Relaxed surfaces of ScRhIn (P-62m)

Miller indices refer to the conventional cell with roughly a = 7.4 Å, c = 3.5 Å. A slab's termination, or an adsorbate's site, needn't be the most stable one. Unless it was free, the lattice is the bulk crystal's, which may come from another functional.

A (10-11) slab (12 In, 12 Rh and 12 Sc atoms), relaxed in r2SCAN+rVV10 with the first 14 atoms held:
36
Lattice="7.6737 0 0 3.8368 7.3929 0 0 0 26.2291" pbc="T T F"
In 1.077 0.452 11.179
Rh 3.837 0.137 11.332
Sc 3 2.838 11.817
Rh 7.674 2.838 11.817
Rh 3.837 5.539 12.303
In 8.751 5.224 12.456
Sc 6.174 0.503 12.956
In 5.52 3.548 13.273
Sc 6.174 6.593 13.591
In 1.077 1.871 14.09
Rh 3.837 1.557 14.244
Sc 3 4.257 14.729
Rh 7.674 4.257 14.729
Rh 3.837 6.958 15.214
In 5.587 0.254 7.471
Sc 6.189 3.567 7.926
In 4.813 6.349 8.101
Rh 7.488 6.004 8.524
Rh 7.638 1.345 8.828
Sc 2.992 1.175 8.954
In 8.909 3.717 9.217
Rh 3.998 4.008 9.454
Sc 10.068 6.313 10.098
In 5.56 2.009 10.391
Sc 6.225 5.114 10.686
In 8.73 6.665 15.325
Sc 6.134 2.016 15.82
In 5.552 5.087 16.177
Sc 2.348 0.665 16.586
Rh 4.01 3.076 17.148
In 8.962 3.386 17.273
Sc 10.675 5.985 17.548
Rh 7.746 5.739 17.581
Rh 7.372 1.267 17.824
In 4.765 0.716 18.472
Sc 6.205 3.531 18.585
